Relaxed structures from a DFT study of the etch step *PtO + *O → PtO2(g) (the Pt is an adatom, and takes O from the terrace) on Pt(111) with 8.4 O per nm² on its terrace

They can include metastable forms and reference structures, such as a clean host or a free molecule. Learned potentials proposed many of the starting structures, and made any amorphous part.

A slab (10 O and 65 Pt atoms), relaxed in r2SCAN+rVV10 with the first 32 atoms held:
75
Lattice="11.1024 0 0 -5.5512 9.615 0 0 0 22.5" pbc="T T F"
Pt 0 1.603 6
Pt 2.776 1.603 6
Pt 5.551 1.603 6
Pt 8.327 1.603 6
Pt -1.388 4.006 6
Pt 1.388 4.006 6
Pt 4.163 4.006 6
Pt 6.939 4.006 6
Pt -2.776 6.41 6
Pt 0 6.41 6
Pt 2.776 6.41 6
Pt 5.551 6.41 6
Pt -4.163 8.814 6
Pt -1.388 8.814 6
Pt 1.388 8.814 6
Pt 4.163 8.814 6
Pt 1.388 0.801 8.266
Pt 4.163 0.801 8.266
Pt 6.939 0.801 8.266
Pt 9.715 0.801 8.266
Pt 0 3.205 8.266
Pt 2.776 3.205 8.266
Pt 5.551 3.205 8.266
Pt 8.327 3.205 8.266
Pt -1.388 5.609 8.266
Pt 1.388 5.609 8.266
Pt 4.163 5.609 8.266
Pt 6.939 5.609 8.266
Pt -2.776 8.012 8.266
Pt 0 8.012 8.266
Pt 2.776 8.012 8.266
Pt 5.551 8.012 8.266
Pt -0.003 0.023 10.541
Pt 1.385 2.398 10.545
Pt 4.171 2.372 10.516
Pt -2.763 4.792 10.541
Pt -0.009 4.822 10.549
Pt 2.765 4.801 10.463
Pt 5.594 4.839 10.518
Pt -1.431 7.215 10.541
Pt 1.385 7.236 10.516
Pt 4.225 7.232 10.516
Pt -2.796 9.571 10.541
Pt 0.012 9.613 10.539
Pt 8.35 0.028 10.565
Pt 6.968 2.409 10.567
Pt 9.689 2.391 10.562
Pt 6.91 7.189 10.601
Pt 4.208 3.977 12.651
Pt 2.804 6.459 12.652
Pt -0.143 1.593 12.804
Pt 2.751 1.72 12.76
Pt 5.666 1.653 12.773
Pt -1.432 3.899 12.804
Pt 1.322 3.978 12.817
Pt 6.966 3.954 12.822
Pt 0.121 6.368 12.758
Pt -2.81 6.482 12.786
Pt -4.124 8.729 12.788
Pt -1.47 8.772 12.813
Pt 4.13 8.825 12.812
Pt 1.484 8.945 12.771
Pt 5.23 6.189 13.588
Pt 8.386 1.626 13.725
O 1.35 0.806 13.918
O 4.181 0.852 13.915
O -1.367 5.591 13.911
O 0.061 8.039 13.916
O 7.04 5.555 14.088
O 5.55 8.082 14.077
O 6.692 2.502 14.326
O 2.769 9.337 14.325
O -1.1 2.588 14.369
O 1.579 4.126 14.773
Pt 3.211 5.052 14.765

A slab (10 O and 65 Pt atoms), relaxed in r2SCAN+rVV10 with the first 32 atoms held:
75
Lattice="11.1024 0 0 -5.5512 9.615 0 0 0 22.5" pbc="T T F"
Pt 0 1.603 6
Pt 2.776 1.603 6
Pt 5.551 1.603 6
Pt 8.327 1.603 6
Pt -1.388 4.006 6
Pt 1.388 4.006 6
Pt 4.163 4.006 6
Pt 6.939 4.006 6
Pt -2.776 6.41 6
Pt 0 6.41 6
Pt 2.776 6.41 6
Pt 5.551 6.41 6
Pt -4.163 8.814 6
Pt -1.388 8.814 6
Pt 1.388 8.814 6
Pt 4.163 8.814 6
Pt 1.388 0.801 8.266
Pt 4.163 0.801 8.266
Pt 6.939 0.801 8.266
Pt 9.715 0.801 8.266
Pt 0 3.205 8.266
Pt 2.776 3.205 8.266
Pt 5.551 3.205 8.266
Pt 8.327 3.205 8.266
Pt -1.388 5.609 8.266
Pt 1.388 5.609 8.266
Pt 4.163 5.609 8.266
Pt 6.939 5.609 8.266
Pt -2.776 8.012 8.266
Pt 0 8.012 8.266
Pt 2.776 8.012 8.266
Pt 5.551 8.012 8.266
Pt 5.578 0.017 10.54
Pt 11.068 0.019 10.538
Pt 1.387 2.4 10.543
Pt 4.172 2.377 10.502
Pt -2.762 4.811 10.518
Pt 2.773 4.831 10.502
Pt 5.599 4.845 10.51
Pt -1.429 7.228 10.537
Pt 1.391 7.233 10.52
Pt 4.188 7.232 10.519
Pt -2.806 9.578 10.53
Pt 8.341 0.032 10.637
Pt 6.989 2.422 10.567
Pt 9.69 2.4 10.561
Pt -0.003 4.824 10.558
Pt 6.889 7.202 10.601
Pt 4.266 3.956 12.63
Pt 0.103 6.374 12.748
Pt 2.82 6.361 12.696
Pt -0.095 1.659 12.798
Pt 2.766 1.733 12.755
Pt 5.666 1.695 12.762
Pt -1.429 3.897 12.805
Pt 1.303 3.98 12.848
Pt 7.038 3.961 12.809
Pt -2.812 6.492 12.771
Pt -4.132 8.759 12.778
Pt -1.493 8.801 12.802
Pt 1.39 8.957 12.817
Pt 4.182 8.91 12.876
Pt 5.254 6.17 13.562
Pt 8.329 1.319 13.798
O 1.369 0.843 13.925
O 4.191 0.889 13.912
O -1.377 5.588 13.906
O -0.004 8.042 13.935
O 2.743 7.957 13.946
O 7.07 5.559 14.086
O 5.576 8.082 14.091
O -1.269 2.495 14.297
O 6.817 2.497 14.265
O 1.615 4.047 14.795
Pt 3.284 4.914 14.778

A slab (10 O and 65 Pt atoms), relaxed in r2SCAN+rVV10 with the first 32 atoms held:
75
Lattice="11.1024 0 0 -5.5512 9.615 0 0 0 22.5" pbc="T T F"
Pt 0 1.603 6
Pt 2.776 1.603 6
Pt 5.551 1.603 6
Pt 8.327 1.603 6
Pt -1.388 4.006 6
Pt 1.388 4.006 6
Pt 4.163 4.006 6
Pt 6.939 4.006 6
Pt -2.776 6.41 6
Pt 0 6.41 6
Pt 2.776 6.41 6
Pt 5.551 6.41 6
Pt -4.163 8.814 6
Pt -1.388 8.814 6
Pt 1.388 8.814 6
Pt 4.163 8.814 6
Pt 1.388 0.801 8.266
Pt 4.163 0.801 8.266
Pt 6.939 0.801 8.266
Pt 9.715 0.801 8.266
Pt 0 3.205 8.266
Pt 2.776 3.205 8.266
Pt 5.551 3.205 8.266
Pt 8.327 3.205 8.266
Pt -1.388 5.609 8.266
Pt 1.388 5.609 8.266
Pt 4.163 5.609 8.266
Pt 6.939 5.609 8.266
Pt -2.776 8.012 8.266
Pt 0 8.012 8.266
Pt 2.776 8.012 8.266
Pt 5.551 8.012 8.266
Pt 0 0.013 10.481
Pt 5.54 0.006 10.49
Pt 4.149 2.413 10.526
Pt 2.8 4.796 10.519
Pt 8.314 4.797 10.497
Pt -1.429 7.207 10.537
Pt 1.385 7.185 10.482
Pt 4.207 7.238 10.548
Pt -2.793 9.584 10.543
Pt -1.369 2.413 10.552
Pt 1.39 2.407 10.585
Pt 6.935 2.41 10.586
Pt 0.005 4.811 10.569
Pt 5.575 4.838 10.562
Pt 6.895 7.198 10.594
Pt 2.788 9.609 10.554
Pt 2.757 6.482 12.69
Pt 1.466 8.82 12.741
Pt 5.611 1.479 12.773
Pt 8.23 1.529 12.84
Pt -0.009 1.661 12.814
Pt 2.794 1.707 12.799
Pt -1.296 3.974 12.811
Pt 4.113 4.05 12.753
Pt 6.959 4.074 12.757
Pt 0.111 6.365 12.787
Pt -2.813 6.493 12.764
Pt -1.456 8.728 12.811
Pt -4.12 8.76 12.765
Pt 4.143 8.753 12.834
Pt 1.354 3.986 12.911
Pt 5.179 6.252 13.605
O 5.53 3.149 13.891
O 8.354 3.18 13.948
O -1.363 5.632 13.944
O 0.109 8.013 13.949
O 1.41 0.819 13.953
O 4.162 0.775 13.963
O 9.687 0.8 13.988
O 6.984 5.62 14.067
O 5.586 8.111 14.089
O 1.56 4.185 14.86
Pt 3.153 5.184 14.865

A slab (8 O and 64 Pt atoms), relaxed in r2SCAN+rVV10 with the first 32 atoms held:
72
Lattice="11.1024 0 0 -5.5512 9.615 0 0 0 22.5" pbc="T T F"
Pt 0 1.603 6
Pt 2.776 1.603 6
Pt 5.551 1.603 6
Pt 8.327 1.603 6
Pt -1.388 4.006 6
Pt 1.388 4.006 6
Pt 4.163 4.006 6
Pt 6.939 4.006 6
Pt -2.776 6.41 6
Pt 0 6.41 6
Pt 2.776 6.41 6
Pt 5.551 6.41 6
Pt -4.163 8.814 6
Pt -1.388 8.814 6
Pt 1.388 8.814 6
Pt 4.163 8.814 6
Pt 1.388 0.801 8.266
Pt 4.163 0.801 8.266
Pt 6.939 0.801 8.266
Pt 9.715 0.801 8.266
Pt 0 3.205 8.266
Pt 2.776 3.205 8.266
Pt 5.551 3.205 8.266
Pt 8.327 3.205 8.266
Pt -1.388 5.609 8.266
Pt 1.388 5.609 8.266
Pt 4.163 5.609 8.266
Pt 6.939 5.609 8.266
Pt -2.776 8.012 8.266
Pt 0 8.012 8.266
Pt 2.776 8.012 8.266
Pt 5.551 8.012 8.266
Pt 2.798 0 10.526
Pt 5.552 0.022 10.51
Pt 11.084 0.021 10.485
Pt 1.388 2.375 10.545
Pt 4.142 2.401 10.538
Pt -0.018 4.834 10.537
Pt 2.812 4.796 10.486
Pt 5.571 4.801 10.514
Pt 8.317 4.807 10.542
Pt -4.15 7.235 10.542
Pt 1.367 7.187 10.495
Pt 4.198 7.226 10.54
Pt 2.754 9.613 10.533
Pt -1.363 2.423 10.57
Pt 6.947 2.423 10.602
Pt -1.401 7.217 10.583
Pt 1.432 4.045 12.722
Pt 2.776 6.405 12.744
Pt -4.216 8.771 12.743
Pt 5.613 1.542 12.797
Pt 8.249 1.492 12.829
Pt -1.252 3.981 12.841
Pt 4.045 4.093 12.843
Pt 6.931 4.095 12.808
Pt 5.42 6.431 12.819
Pt -2.786 6.538 12.83
Pt 4.187 8.685 12.824
Pt -1.462 8.774 12.794
Pt 1.479 8.804 12.753
Pt 0.007 1.688 12.867
Pt 2.779 1.736 12.871
Pt 0.17 6.357 12.936
O 5.459 3.24 13.94
O 8.37 3.17 13.924
O 1.384 0.743 13.981
O 9.706 0.7 13.971
O 4.169 0.799 13.974
O -1.373 5.638 13.991
O 6.849 5.728 14.002
O 0.094 8.058 13.977

A slab (8 O and 64 Pt atoms), relaxed in r2SCAN+rVV10 with the first 32 atoms held:
72
Lattice="11.1024 0 0 -5.5512 9.615 0 0 0 22.5" pbc="T T F"
Pt 0 1.603 6
Pt 2.776 1.603 6
Pt 5.551 1.603 6
Pt 8.327 1.603 6
Pt -1.388 4.006 6
Pt 1.388 4.006 6
Pt 4.163 4.006 6
Pt 6.939 4.006 6
Pt -2.776 6.41 6
Pt 0 6.41 6
Pt 2.776 6.41 6
Pt 5.551 6.41 6
Pt -4.163 8.814 6
Pt -1.388 8.814 6
Pt 1.388 8.814 6
Pt 4.163 8.814 6
Pt 1.388 0.801 8.266
Pt 4.163 0.801 8.266
Pt 6.939 0.801 8.266
Pt 9.715 0.801 8.266
Pt 0 3.205 8.266
Pt 2.776 3.205 8.266
Pt 5.551 3.205 8.266
Pt 8.327 3.205 8.266
Pt -1.388 5.609 8.266
Pt 1.388 5.609 8.266
Pt 4.163 5.609 8.266
Pt 6.939 5.609 8.266
Pt -2.776 8.012 8.266
Pt 0 8.012 8.266
Pt 2.776 8.012 8.266
Pt 5.551 8.012 8.266
Pt 2.775 0.026 10.488
Pt 8.322 0.003 10.486
Pt 11.078 -0.001 10.511
Pt 1.406 2.428 10.549
Pt -0.002 4.826 10.484
Pt 2.798 4.821 10.538
Pt 5.567 4.805 10.481
Pt 8.312 4.8 10.533
Pt -4.133 7.243 10.54
Pt 4.165 7.194 10.537
Pt 5.581 0.018 10.556
Pt -1.377 2.412 10.575
Pt 4.16 2.373 10.566
Pt 6.927 2.426 10.573
Pt -1.387 7.211 10.58
Pt 1.364 7.229 10.564
Pt -0.065 1.639 12.833
Pt 8.439 1.625 12.816
Pt -1.357 3.946 12.818
Pt 1.338 3.928 12.773
Pt 4.109 4.076 12.761
Pt 2.882 6.355 12.83
Pt 5.48 6.455 12.754
Pt -1.432 8.75 12.766
Pt -4.158 8.774 12.78
Pt 1.349 8.778 12.847
Pt 4.255 8.9 12.777
Pt 5.558 1.601 12.861
Pt 2.752 1.722 12.92
Pt 7.044 3.991 12.852
Pt -2.792 6.515 12.866
Pt 0.024 6.495 12.881
O 4.128 0.706 13.984
O 1.313 0.779 13.987
O 7.056 0.834 13.99
O 5.489 3.29 13.964
O 1.411 5.532 13.971
O -1.39 5.557 13.982
O 6.875 5.673 13.973
O 2.87 8.036 13.958

A slab (8 O and 64 Pt atoms), relaxed in r2SCAN+rVV10 with the first 32 atoms held:
72
Lattice="11.1024 0 0 -5.5512 9.615 0 0 0 22.5" pbc="T T F"
Pt 0 1.603 6
Pt 2.776 1.603 6
Pt 5.551 1.603 6
Pt 8.327 1.603 6
Pt -1.388 4.006 6
Pt 1.388 4.006 6
Pt 4.163 4.006 6
Pt 6.939 4.006 6
Pt -2.776 6.41 6
Pt 0 6.41 6
Pt 2.776 6.41 6
Pt 5.551 6.41 6
Pt -4.163 8.814 6
Pt -1.388 8.814 6
Pt 1.388 8.814 6
Pt 4.163 8.814 6
Pt 1.388 0.801 8.266
Pt 4.163 0.801 8.266
Pt 6.939 0.801 8.266
Pt 9.715 0.801 8.266
Pt 0 3.205 8.266
Pt 2.776 3.205 8.266
Pt 5.551 3.205 8.266
Pt 8.327 3.205 8.266
Pt -1.388 5.609 8.266
Pt 1.388 5.609 8.266
Pt 4.163 5.609 8.266
Pt 6.939 5.609 8.266
Pt -2.776 8.012 8.266
Pt 0 8.012 8.266
Pt 2.776 8.012 8.266
Pt 5.551 8.012 8.266
Pt 2.767 0.012 10.527
Pt 8.311 0.011 10.546
Pt 1.402 2.415 10.532
Pt 6.957 2.379 10.484
Pt 9.718 2.359 10.54
Pt -2.777 4.83 10.506
Pt -0.006 4.768 10.542
Pt 2.77 4.816 10.549
Pt 5.561 4.758 10.535
Pt -1.367 7.186 10.506
Pt 4.134 7.182 10.511
Pt 6.917 7.217 10.546
Pt -0.012 9.569 10.543
Pt 5.557 9.575 10.541
Pt 4.16 2.394 10.576
Pt 1.409 7.203 10.575
Pt -0.068 1.64 12.778
Pt 5.517 1.645 12.758
Pt 1.283 3.909 12.825
Pt -1.346 4.045 12.786
Pt 4.272 3.952 12.846
Pt 6.907 3.995 12.778
Pt -2.77 6.288 12.801
Pt -0.125 6.446 12.806
Pt 2.798 6.376 12.836
Pt 5.646 6.431 12.759
Pt -1.351 8.815 12.781
Pt 4.24 8.848 12.771
Pt 2.862 1.474 12.881
Pt 8.413 1.525 12.885
Pt -4.247 8.718 12.885
Pt 1.271 8.735 12.9
O 1.314 0.798 13.975
O 6.854 0.822 13.981
O 2.787 3.171 13.969
O 8.341 3.262 13.975
O 1.25 5.6 13.97
O 4.302 5.605 13.986
O -2.716 7.937 13.969
O 2.849 8.069 13.969

A molecule (2 O and 1 Pt atoms), relaxed in r2SCAN+rVV10:
3
pbc="F F F"
Pt -0.002 0.003 -0.001
O -1.381 -0.916 -0.345
O 1.382 0.913 0.345

A slab (10 O and 65 Pt atoms), relaxed in r2SCAN+rVV10 with the first 32 atoms held:
75
Lattice="11.1024 0 0 -5.5512 9.615 0 0 0 22.5" pbc="T T F"
Pt 0 1.603 6
Pt 2.776 1.603 6
Pt 5.551 1.603 6
Pt 8.327 1.603 6
Pt -1.388 4.006 6
Pt 1.388 4.006 6
Pt 4.163 4.006 6
Pt 6.939 4.006 6
Pt -2.776 6.41 6
Pt 0 6.41 6
Pt 2.776 6.41 6
Pt 5.551 6.41 6
Pt -4.163 8.814 6
Pt -1.388 8.814 6
Pt 1.388 8.814 6
Pt 4.163 8.814 6
Pt 1.388 0.801 8.266
Pt 4.163 0.801 8.266
Pt 6.939 0.801 8.266
Pt 9.715 0.801 8.266
Pt 0 3.205 8.266
Pt 2.776 3.205 8.266
Pt 5.551 3.205 8.266
Pt 8.327 3.205 8.266
Pt -1.388 5.609 8.266
Pt 1.388 5.609 8.266
Pt 4.163 5.609 8.266
Pt 6.939 5.609 8.266
Pt -2.776 8.012 8.266
Pt 0 8.012 8.266
Pt 2.776 8.012 8.266
Pt 5.551 8.012 8.266
Pt 8.349 0.011 10.549
Pt 1.413 2.4 10.474
Pt 9.722 2.374 10.518
Pt -0.042 4.804 10.509
Pt 2.797 4.829 10.499
Pt 8.304 4.827 10.513
Pt -4.152 7.223 10.545
Pt 1.371 7.231 10.521
Pt 4.176 7.196 10.514
Pt -5.528 9.579 10.53
Pt -2.785 9.598 10.527
Pt -0.013 9.605 10.545
Pt 4.156 2.404 10.596
Pt 6.926 2.411 10.553
Pt 5.549 4.793 10.614
Pt -1.377 7.192 10.601
Pt -0.049 1.69 12.747
Pt 1.374 3.962 12.66
Pt 2.811 6.328 12.71
Pt 8.457 1.556 12.821
Pt 2.758 1.711 12.833
Pt 5.561 1.718 12.827
Pt 6.907 3.936 12.84
Pt -1.29 4.058 12.763
Pt -2.674 6.314 12.84
Pt 5.475 6.338 12.84
Pt 1.289 8.737 12.786
Pt -4.143 8.82 12.819
Pt -1.3 8.769 12.799
Pt 4.182 8.908 12.791
Pt 0.05 6.357 12.905
Pt 4.157 3.995 12.957
O 6.959 0.798 13.94
O 2.78 7.981 13.899
O 4.178 0.812 13.961
O 1.304 0.952 13.997
O 8.436 3.22 13.975
O 6.956 5.564 13.998
O -2.702 7.974 13.981
O 5.505 7.986 13.986
O 0.445 6.07 14.816
O 3.67 4.158 14.856
Pt 2.034 5.076 14.901

A slab (10 O and 65 Pt atoms, net moment 0.8 μB), relaxed in r2SCAN+rVV10 with the first 32 atoms held:
75
Lattice="11.1024 0 0 -5.5512 9.615 0 0 0 22.5" pbc="T T F"
Pt 0 1.603 6
Pt 2.776 1.603 6
Pt 5.551 1.603 6
Pt 8.327 1.603 6
Pt -1.388 4.006 6
Pt 1.388 4.006 6
Pt 4.163 4.006 6
Pt 6.939 4.006 6
Pt -2.776 6.41 6
Pt 0 6.41 6
Pt 2.776 6.41 6
Pt 5.551 6.41 6
Pt -4.163 8.814 6
Pt -1.388 8.814 6
Pt 1.388 8.814 6
Pt 4.163 8.814 6
Pt 1.388 0.801 8.266
Pt 4.163 0.801 8.266
Pt 6.939 0.801 8.266
Pt 9.715 0.801 8.266
Pt 0 3.205 8.266
Pt 2.776 3.205 8.266
Pt 5.551 3.205 8.266
Pt 8.327 3.205 8.266
Pt -1.388 5.609 8.266
Pt 1.388 5.609 8.266
Pt 4.163 5.609 8.266
Pt 6.939 5.609 8.266
Pt -2.776 8.012 8.266
Pt 0 8.012 8.266
Pt 2.776 8.012 8.266
Pt 5.551 8.012 8.266
Pt 8.347 0.012 10.548
Pt 1.412 2.401 10.475
Pt 9.722 2.375 10.519
Pt -0.042 4.804 10.508
Pt 2.796 4.83 10.5
Pt 8.304 4.828 10.513
Pt -4.153 7.225 10.548
Pt 1.372 7.231 10.52
Pt 4.174 7.196 10.517
Pt -5.529 9.582 10.53
Pt -2.785 9.598 10.528
Pt -0.014 9.605 10.546
Pt 4.155 2.401 10.593
Pt 6.924 2.412 10.553
Pt 5.55 4.795 10.61
Pt -1.378 7.193 10.601
Pt -0.05 1.693 12.749
Pt 1.371 3.965 12.663
Pt 2.806 6.328 12.72
Pt 8.455 1.558 12.819
Pt 2.756 1.713 12.834
Pt 5.556 1.722 12.827
Pt 6.903 3.939 12.837
Pt -1.292 4.059 12.765
Pt -2.676 6.314 12.843
Pt 5.471 6.338 12.84
Pt 1.286 8.737 12.784
Pt -4.145 8.823 12.818
Pt -1.301 8.768 12.801
Pt 4.18 8.91 12.789
Pt 0.042 6.358 12.904
Pt 4.148 3.998 12.951
O 6.956 0.8 13.937
O 2.777 7.985 13.899
O 4.176 0.813 13.96
O 1.302 0.952 13.999
O 8.431 3.221 13.973
O 6.951 5.565 13.998
O -2.707 7.977 13.981
O 5.504 7.988 13.984
O 0.438 6.075 14.827
O 3.671 4.152 14.865
Pt 2.033 5.079 14.905

A slab (10 O and 65 Pt atoms), relaxed in r2SCAN+rVV10 with the first 32 atoms held:
75
Lattice="11.1024 0 0 -5.5512 9.615 0 0 0 22.5" pbc="T T F"
Pt 0 1.603 6
Pt 2.776 1.603 6
Pt 5.551 1.603 6
Pt 8.327 1.603 6
Pt -1.388 4.006 6
Pt 1.388 4.006 6
Pt 4.163 4.006 6
Pt 6.939 4.006 6
Pt -2.776 6.41 6
Pt 0 6.41 6
Pt 2.776 6.41 6
Pt 5.551 6.41 6
Pt -4.163 8.814 6
Pt -1.388 8.814 6
Pt 1.388 8.814 6
Pt 4.163 8.814 6
Pt 1.388 0.801 8.266
Pt 4.163 0.801 8.266
Pt 6.939 0.801 8.266
Pt 9.715 0.801 8.266
Pt 0 3.205 8.266
Pt 2.776 3.205 8.266
Pt 5.551 3.205 8.266
Pt 8.327 3.205 8.266
Pt -1.388 5.609 8.266
Pt 1.388 5.609 8.266
Pt 4.163 5.609 8.266
Pt 6.939 5.609 8.266
Pt -2.776 8.012 8.266
Pt 0 8.012 8.266
Pt 2.776 8.012 8.266
Pt 5.551 8.012 8.266
Pt 8.344 0.025 10.519
Pt -1.378 2.398 10.499
Pt 1.4 2.393 10.515
Pt 6.898 2.416 10.532
Pt -0.038 4.802 10.527
Pt -4.153 7.218 10.523
Pt 1.384 7.212 10.475
Pt 4.18 7.21 10.503
Pt -2.776 9.594 10.524
Pt -0.009 9.596 10.535
Pt 4.134 2.427 10.552
Pt -2.783 4.82 10.557
Pt 2.769 4.825 10.555
Pt 5.54 4.803 10.599
Pt -1.363 7.204 10.611
Pt -5.533 9.602 10.583
Pt 1.445 3.998 12.71
Pt 2.79 6.42 12.706
Pt 8.309 1.526 12.759
Pt -0.122 1.586 12.8
Pt 5.634 1.637 12.794
Pt 2.819 1.696 12.793
Pt -1.409 4.098 12.795
Pt 5.448 6.341 12.818
Pt -2.687 6.351 12.818
Pt -4.118 8.784 12.784
Pt 1.302 8.86 12.765
Pt 4.122 8.92 12.816
Pt 6.833 3.926 12.87
Pt 0.077 6.409 12.891
Pt -1.273 8.778 12.867
Pt 4.185 3.959 12.967
O 1.382 0.858 13.939
O 0.006 3.232 13.927
O 2.701 8.061 13.94
O 4.267 0.846 13.996
O 8.309 3.118 13.97
O 6.942 5.581 13.974
O -2.71 7.979 13.995
O 5.485 7.992 13.954
O 0.538 6.133 14.794
O 3.779 4.234 14.873
Pt 2.162 5.186 14.907

A slab (10 O and 65 Pt atoms, net moment 0.7 μB), relaxed in r2SCAN+rVV10 with the first 32 atoms held:
75
Lattice="11.1024 0 0 -5.5512 9.615 0 0 0 22.5" pbc="T T F"
Pt 0 1.603 6
Pt 2.776 1.603 6
Pt 5.551 1.603 6
Pt 8.327 1.603 6
Pt -1.388 4.006 6
Pt 1.388 4.006 6
Pt 4.163 4.006 6
Pt 6.939 4.006 6
Pt -2.776 6.41 6
Pt 0 6.41 6
Pt 2.776 6.41 6
Pt 5.551 6.41 6
Pt -4.163 8.814 6
Pt -1.388 8.814 6
Pt 1.388 8.814 6
Pt 4.163 8.814 6
Pt 1.388 0.801 8.266
Pt 4.163 0.801 8.266
Pt 6.939 0.801 8.266
Pt 9.715 0.801 8.266
Pt 0 3.205 8.266
Pt 2.776 3.205 8.266
Pt 5.551 3.205 8.266
Pt 8.327 3.205 8.266
Pt -1.388 5.609 8.266
Pt 1.388 5.609 8.266
Pt 4.163 5.609 8.266
Pt 6.939 5.609 8.266
Pt -2.776 8.012 8.266
Pt 0 8.012 8.266
Pt 2.776 8.012 8.266
Pt 5.551 8.012 8.266
Pt 8.344 0.026 10.52
Pt -1.379 2.399 10.498
Pt 1.4 2.395 10.517
Pt 4.133 2.424 10.548
Pt 6.897 2.417 10.531
Pt -0.037 4.802 10.525
Pt -4.153 7.219 10.523
Pt 1.386 7.213 10.474
Pt 4.178 7.21 10.506
Pt -2.776 9.595 10.526
Pt -0.008 9.596 10.536
Pt -2.783 4.821 10.558
Pt 2.768 4.826 10.558
Pt 5.542 4.805 10.596
Pt -1.363 7.204 10.611
Pt -5.534 9.603 10.583
Pt 1.443 4.001 12.717
Pt 2.788 6.419 12.715
Pt 8.307 1.53 12.758
Pt -0.122 1.588 12.797
Pt 5.631 1.641 12.793
Pt 2.819 1.701 12.794
Pt -1.41 4.101 12.796
Pt 5.447 6.342 12.817
Pt -2.688 6.353 12.819
Pt -4.118 8.785 12.785
Pt 1.301 8.861 12.765
Pt 4.121 8.922 12.817
Pt 6.83 3.928 12.869
Pt 0.072 6.412 12.891
Pt -1.273 8.778 12.87
Pt 4.181 3.965 12.961
O 1.381 0.86 13.938
O 0.005 3.232 13.929
O 2.7 8.061 13.94
O 4.265 0.849 13.995
O 8.305 3.12 13.969
O 6.94 5.583 13.975
O -2.71 7.981 13.997
O 5.484 7.993 13.952
O 0.537 6.137 14.803
O 3.784 4.223 14.884
Pt 2.164 5.184 14.912

A slab (10 O and 65 Pt atoms), relaxed in r2SCAN+rVV10 with the first 32 atoms held:
75
Lattice="11.1024 0 0 -5.5512 9.615 0 0 0 22.5" pbc="T T F"
Pt 0 1.603 6
Pt 2.776 1.603 6
Pt 5.551 1.603 6
Pt 8.327 1.603 6
Pt -1.388 4.006 6
Pt 1.388 4.006 6
Pt 4.163 4.006 6
Pt 6.939 4.006 6
Pt -2.776 6.41 6
Pt 0 6.41 6
Pt 2.776 6.41 6
Pt 5.551 6.41 6
Pt -4.163 8.814 6
Pt -1.388 8.814 6
Pt 1.388 8.814 6
Pt 4.163 8.814 6
Pt 1.388 0.801 8.266
Pt 4.163 0.801 8.266
Pt 6.939 0.801 8.266
Pt 9.715 0.801 8.266
Pt 0 3.205 8.266
Pt 2.776 3.205 8.266
Pt 5.551 3.205 8.266
Pt 8.327 3.205 8.266
Pt -1.388 5.609 8.266
Pt 1.388 5.609 8.266
Pt 4.163 5.609 8.266
Pt 6.939 5.609 8.266
Pt -2.776 8.012 8.266
Pt 0 8.012 8.266
Pt 2.776 8.012 8.266
Pt 5.551 8.012 8.266
Pt 1.392 2.379 10.521
Pt 4.183 2.427 10.541
Pt 9.695 2.395 10.487
Pt -0.038 4.81 10.508
Pt 2.79 4.837 10.488
Pt 8.307 4.833 10.522
Pt -4.154 7.197 10.502
Pt 1.369 7.232 10.523
Pt -5.523 9.585 10.537
Pt -2.775 9.592 10.502
Pt -0.014 9.607 10.549
Pt 8.344 0.018 10.557
Pt 6.943 2.398 10.604
Pt 5.544 4.803 10.595
Pt -1.378 7.196 10.618
Pt 4.173 7.229 10.564
Pt -1.273 4.048 12.75
Pt 1.396 3.965 12.675
Pt 2.793 6.304 12.733
Pt 2.698 1.644 12.783
Pt 8.392 1.619 12.809
Pt 0.101 1.699 12.772
Pt 5.495 1.725 12.846
Pt 6.871 3.967 12.846
Pt -2.692 6.339 12.845
Pt 5.5 6.343 12.827
Pt 1.275 8.729 12.777
Pt -1.312 8.788 12.821
Pt 4.187 8.847 12.776
Pt -4.119 8.904 12.815
Pt 4.116 3.961 12.921
Pt 0.025 6.356 12.931
O 6.9 0.781 13.935
O 2.751 7.947 13.902
O 4.09 0.857 13.982
O 9.861 0.883 13.978
O 8.416 3.274 13.96
O 6.933 5.574 14.008
O -2.738 8.017 13.988
O 5.558 7.994 13.954
O 3.663 4.143 14.84
O 0.435 6.054 14.84
Pt 2.029 5.065 14.915

A slab (10 O and 65 Pt atoms, net moment 0.9 μB), relaxed in r2SCAN+rVV10 with the first 32 atoms held:
75
Lattice="11.1024 0 0 -5.5512 9.615 0 0 0 22.5" pbc="T T F"
Pt 0 1.603 6
Pt 2.776 1.603 6
Pt 5.551 1.603 6
Pt 8.327 1.603 6
Pt -1.388 4.006 6
Pt 1.388 4.006 6
Pt 4.163 4.006 6
Pt 6.939 4.006 6
Pt -2.776 6.41 6
Pt 0 6.41 6
Pt 2.776 6.41 6
Pt 5.551 6.41 6
Pt -4.163 8.814 6
Pt -1.388 8.814 6
Pt 1.388 8.814 6
Pt 4.163 8.814 6
Pt 1.388 0.801 8.266
Pt 4.163 0.801 8.266
Pt 6.939 0.801 8.266
Pt 9.715 0.801 8.266
Pt 0 3.205 8.266
Pt 2.776 3.205 8.266
Pt 5.551 3.205 8.266
Pt 8.327 3.205 8.266
Pt -1.388 5.609 8.266
Pt 1.388 5.609 8.266
Pt 4.163 5.609 8.266
Pt 6.939 5.609 8.266
Pt -2.776 8.012 8.266
Pt 0 8.012 8.266
Pt 2.776 8.012 8.266
Pt 5.551 8.012 8.266
Pt 1.391 2.382 10.522
Pt 4.184 2.423 10.536
Pt 9.694 2.396 10.488
Pt -0.038 4.81 10.507
Pt 2.79 4.837 10.49
Pt 8.308 4.834 10.523
Pt -4.154 7.198 10.503
Pt 1.37 7.232 10.522
Pt -5.525 9.586 10.537
Pt -2.777 9.592 10.504
Pt 8.343 0.018 10.556
Pt 6.942 2.398 10.604
Pt 5.546 4.804 10.592
Pt -1.379 7.198 10.616
Pt 4.171 7.229 10.566
Pt -0.015 9.607 10.55
Pt 1.394 3.968 12.679
Pt 2.79 6.306 12.741
Pt 2.698 1.648 12.782
Pt 8.39 1.619 12.806
Pt 0.1 1.701 12.774
Pt 5.49 1.729 12.849
Pt -1.274 4.05 12.753
Pt 6.867 3.968 12.844
Pt -2.693 6.339 12.847
Pt 5.497 6.342 12.826
Pt 1.273 8.729 12.777
Pt -1.313 8.789 12.824
Pt 4.186 8.848 12.776
Pt -4.121 8.905 12.815
Pt 4.109 3.967 12.915
Pt 0.018 6.359 12.926
O 6.898 0.783 13.932
O 2.749 7.95 13.904
O 4.087 0.858 13.982
O 9.858 0.884 13.977
O 8.413 3.274 13.958
O 6.931 5.575 14.007
O -2.74 8.018 13.989
O 5.556 7.994 13.952
O 3.661 4.134 14.849
O 0.43 6.067 14.848
Pt 2.025 5.069 14.917
